Relaxed structures: Pnma SrY2O4(100) on Cmcm InVO4(010)

2 cells of SrY2O4(100) on 2 of InVO4(010), with [010] along [001]; the film is strained by −2.7% and −3.2% in the plane and +2.4% along its normal. The learned potential PET-MAD placed the film on the substrate, for up to three pairs of terminations. DFT then relaxed up to 6 Å on each side of the interface, with the rest of the substrate held and the rest of the film rigid, and the same atoms of each slab alone.

The interface (20 In, 144 O, 16 Sr, 20 V and 32 Y atoms), relaxed in r2SCAN+rVV10:
232
Lattice="0 6.6208 0 -11.5021 0 0 0 0 56" pbc="T T F"
O -8.62 3.614 6.829
O -2.869 3.614 6.829
O -8.618 6.29 6.804
O -2.867 6.29 6.804
V -8.63 4.961 7.711
V -2.878 4.961 7.711
O -10.195 4.968 8.73
O -4.444 4.968 8.73
O -7.081 4.967 8.753
O -1.33 4.967 8.753
In -5.759 3.351 9.043
In -0.008 3.351 9.043
In -5.761 6.582 9.041
In -0.01 6.582 9.041
O -10.162 1.654 9.094
O -7.106 1.655 9.091
O -4.411 1.654 9.094
O -1.355 1.655 9.091
V -8.633 1.656 10.05
V -2.882 1.656 10.05
O -8.629 0.321 11.032
O -2.878 0.321 11.032
O -8.631 2.993 11.031
O -2.88 2.993 11.031
O -11.5 3.579 11.148
O -5.749 3.579 11.148
O -5.75 6.355 11.147
O 0.001 6.355 11.147
V -5.75 4.967 12.052
V 0.001 4.967 12.052
O -10.026 4.966 13.004
O -7.227 4.966 13.004
O -4.275 4.966 13.004
O -1.476 4.966 13.004
In -8.627 0 13.188
In -2.876 0 13.188
In -8.627 3.31 13.188
In -2.876 3.31 13.188
O -10.026 1.655 13.371
O -7.227 1.655 13.371
O -4.275 1.655 13.371
O -1.476 1.655 13.371
V -5.751 1.655 14.35
V 0 1.655 14.35
O -5.751 0.284 15.297
O 0 0.284 15.297
O -5.751 3.027 15.297
O 0 3.027 15.297
O -8.627 3.594 15.301
O -2.876 3.594 15.301
O -8.627 6.337 15.301
O -2.876 6.337 15.301
V -8.627 4.966 16.248
V -2.876 4.966 16.248
O -10.102 4.966 17.228
O -7.151 4.966 17.228
O -4.351 4.966 17.228
O -1.4 4.966 17.228
In -5.751 0 17.411
In 0 0 17.411
In -5.751 3.31 17.411
In 0 3.31 17.411
O -10.102 1.655 17.594
O -7.151 1.655 17.594
O -4.351 1.655 17.594
O -1.4 1.655 17.594
V -8.627 1.655 18.573
V -2.876 1.655 18.573
O -8.627 0.284 19.52
O -2.876 0.284 19.52
O -8.627 3.027 19.52
O -2.876 3.027 19.52
O -5.751 3.594 19.525
O 0 3.594 19.525
O -5.751 6.337 19.525
O 0 6.337 19.525
V -5.751 4.966 20.472
V 0 4.966 20.472
O -10.026 4.966 21.451
O -7.227 4.966 21.451
O -4.275 4.966 21.451
O -1.476 4.966 21.451
In -8.627 0 21.634
In -2.876 0 21.634
In -8.627 3.31 21.634
In -2.876 3.31 21.634
O -10.026 1.655 21.817
O -7.227 1.655 21.817
O -4.275 1.655 21.817
O -1.476 1.655 21.817
V -5.763 1.658 22.803
V -11.476 1.658 22.867
O -6.121 0.157 23.534
O -6.122 3.161 23.531
O -11.4 0.306 23.825
O -11.399 3.014 23.82
O -8.746 3.645 23.836
O -2.812 3.613 23.759
O -8.747 6.299 23.834
O -2.812 6.327 23.759
O -4.471 1.661 24.411
V -2.935 4.971 24.717
V -8.773 4.973 24.813
V -3.067 1.666 25.384
O -1.312 1.665 25.493
O -4.58 4.976 25.507
In -5.862 0.033 25.6
In -5.864 3.3 25.596
O -7.238 4.976 25.778
O -1.537 4.975 25.766
O -10.242 4.974 25.885
In -0.11 0.02 26.096
In -0.11 3.31 26.096
O -3.384 0.34 26.389
O -3.384 2.996 26.385
O -10.26 1.666 26.645
O -5.969 1.668 26.793
O -8.014 0.355 28.009
V -9.025 1.668 27.954
O -8.016 2.982 28.006
Sr -3.212 4.981 27.994
O -0.897 3.351 28.118
O -0.896 6.61 28.118
Sr -3.471 1.671 28.324
O -4.898 3.416 29.158
O -4.898 6.55 29.159
Y -6.451 1.673 29.5
O -9.781 1.671 29.579
Y -0.549 1.671 29.636
Y -0.376 4.981 29.63
Y -6.569 4.984 29.665
O -9.744 4.983 29.887
O -2.512 4.983 30.436
O -2.55 1.673 30.526
O -7.356 0.084 30.66
O -7.356 3.263 30.659
O -0.161 0.068 31.201
O -0.16 3.277 31.2
Y -9.42 3.35 31.278
Y -3.817 3.356 31.273
Y -9.421 6.617 31.279
Y -3.817 6.611 31.273
O -5.207 1.673 31.731
O -5.292 4.984 31.732
O -8.802 1.673 32.696
O -8.781 4.983 32.686
Sr -6.717 0.038 33.042
Sr -0.958 1.675 33.036
Sr -6.718 3.314 33.042
Sr -0.954 4.986 33.025
O -2.999 0.003 33.395
O -2.999 3.339 33.395
O -11.035 0.021 34.325
O -11.035 3.331 34.325
Y -9.496 1.67 34.8
O -5.931 1.681 34.827
Y -3.717 1.669 34.821
Y -9.496 4.98 34.8
O -5.931 4.992 34.827
Y -3.717 4.979 34.821
O -8.274 0.016 35.452
O -8.274 3.326 35.452
O -1.761 1.68 35.773
O -1.761 4.991 35.773
Y -6.315 0.022 36.401
O -4.103 0.012 36.393
Y -0.534 0.026 36.42
Y -6.315 3.333 36.401
O -4.103 3.322 36.393
Y -0.534 3.336 36.42
O -10.499 1.676 36.896
O -10.499 4.986 36.896
O -7.028 1.681 37.794
O -7.028 4.992 37.794
Sr -9.063 0.034 38.166
Sr -3.31 1.689 38.191
Sr -9.063 3.344 38.166
Sr -3.31 5 38.191
O -1.277 0.025 38.563
O -1.277 3.335 38.563
O -4.746 0.02 39.463
O -4.746 3.33 39.463
Y -6.283 1.68 39.938
Y -6.283 4.99 39.938
O -9.853 1.666 39.965
Y -0.564 1.677 39.956
O -9.853 4.977 39.965
Y -0.564 4.988 39.956
O -7.51 0.024 40.585
O -7.51 3.335 40.585
O -2.521 1.667 40.908
O -2.521 4.977 40.908
Y -9.466 0.015 41.537
O -0.178 0.025 41.53
Y -9.466 3.326 41.537
O -0.178 3.335 41.53
Y -3.744 0.011 41.558
Y -3.744 3.321 41.558
O -5.283 1.673 42.032
O -5.283 4.984 42.032
O -8.769 1.672 42.944
O -8.769 4.983 42.944
Sr -6.67 0.02 43.33
Sr -1.038 1.677 43.315
Sr -6.67 3.33 43.33
Sr -1.038 4.987 43.315
O -3.01 0.018 43.665
O -3.01 3.328 43.665
O -11.019 0.019 44.642
O -11.019 3.329 44.642
Y -9.46 1.673 45.051
O -6.007 1.672 45.105
Y -9.46 4.984 45.051
O -6.007 4.982 45.105
Y -3.743 1.67 45.179
Y -3.743 4.981 45.179
O -8.348 0.019 45.83
O -1.635 1.673 45.82
O -8.348 3.329 45.83
O -1.635 4.983 45.82
O -4.121 0.016 46.546
O -4.121 3.327 46.546
Y -0.566 0.017 46.565
Y -0.566 3.327 46.565
Y -6.253 0.016 46.752
Y -6.253 3.327 46.752
O -10.606 1.673 47.326
O -10.606 4.983 47.326
O -7.211 1.672 48.009
O -7.211 4.982 48.009
Sr -8.955 0.019 48.251
Sr -8.955 3.329 48.251

The strained slab of Pnma SrY2O4(100) alone (64 O, 16 Sr and 32 Y atoms), relaxed in r2SCAN+rVV10:
112
Lattice="0 6.6208 0 -11.5021 0 0 0 0 33.6" pbc="T T F"
Sr -3.912 1.701 6.754
Sr -3.912 5.012 6.754
O -2.151 0.046 6.951
O -2.151 3.356 6.951
O -5.576 0.046 7.632
O -5.576 3.356 7.632
Y -1.211 1.701 8.232
Y -1.211 5.012 8.231
O -10.581 1.701 8.42
Y -7.031 1.701 8.42
O -10.581 5.011 8.42
Y -7.031 5.011 8.42
O -8.099 0.046 9.147
O -3.328 1.701 9.122
O -8.099 3.356 9.146
O -3.328 5.011 9.123
Y -10.203 0.046 9.796
Y -10.203 3.356 9.796
Y -4.421 0.046 9.937
O -0.972 0.046 9.867
Y -4.421 3.356 9.937
O -0.972 3.357 9.867
O -5.975 1.701 10.33
O -5.975 5.011 10.33
O -9.462 1.701 11.306
O -9.462 5.011 11.306
Sr -7.504 0.047 11.678
Sr -1.626 1.703 11.663
Sr -7.504 3.358 11.678
Sr -1.626 5.013 11.663
O -3.715 0.042 12.025
O -3.715 3.353 12.025
O -0.236 0.047 12.947
O -0.236 3.358 12.947
Y -10.199 1.697 13.422
O -6.634 1.708 13.449
Y -4.42 1.695 13.443
Y -10.199 5.007 13.422
O -6.634 5.018 13.449
Y -4.42 5.006 13.443
O -8.978 0.043 14.074
O -8.978 3.353 14.074
O -2.464 1.707 14.395
O -2.464 5.017 14.395
Y -7.019 0.049 15.023
O -4.806 0.039 15.015
Y -1.237 0.052 15.042
O -4.806 3.349 15.015
Y -7.019 3.359 15.023
Y -1.237 3.363 15.042
O -11.202 1.702 15.518
O -11.202 5.013 15.518
O -7.731 1.708 16.416
O -7.731 5.018 16.416
Sr -9.766 0.06 16.788
Sr -4.013 1.716 16.814
Sr -9.766 3.371 16.788
Sr -4.013 5.026 16.814
O -1.98 0.052 17.185
O -1.98 3.362 17.185
O -5.449 0.046 18.085
O -5.449 3.357 18.085
O -10.556 1.693 18.587
Y -6.986 1.707 18.56
Y -1.267 1.704 18.578
O -10.556 5.004 18.587
Y -6.986 5.017 18.56
Y -1.267 5.015 18.578
O -8.213 0.051 19.207
O -8.213 3.361 19.207
O -3.224 1.694 19.53
O -3.224 5.004 19.53
Y -10.169 0.042 20.159
Y -4.447 0.038 20.18
O -0.881 0.051 20.152
Y -4.447 3.348 20.18
Y -10.169 3.352 20.159
O -0.881 3.362 20.152
O -5.986 1.7 20.654
O -5.986 5.01 20.654
O -9.472 1.699 21.566
O -9.472 5.009 21.566
Sr -1.741 1.703 21.937
Sr -1.741 5.014 21.937
Sr -7.373 0.047 21.952
Sr -7.373 3.357 21.952
O -3.713 0.045 22.287
O -3.713 3.355 22.287
O -0.22 0.045 23.264
O -0.22 3.356 23.264
Y -10.163 1.7 23.673
O -6.71 1.699 23.727
Y -10.163 5.011 23.673
O -6.71 5.009 23.727
Y -4.446 1.697 23.801
Y -4.446 5.008 23.801
O -2.338 1.7 24.442
O -2.338 5.01 24.442
O -9.051 0.045 24.452
O -9.051 3.356 24.452
O -4.824 0.043 25.168
Y -1.27 0.044 25.187
O -4.824 3.353 25.168
Y -1.27 3.354 25.187
Y -6.956 0.043 25.374
Y -6.956 3.353 25.374
O -11.309 1.699 25.948
O -11.309 5.01 25.948
O -7.914 1.698 26.631
O -7.914 5.009 26.631
Sr -9.658 0.046 26.873
Sr -9.658 3.356 26.873
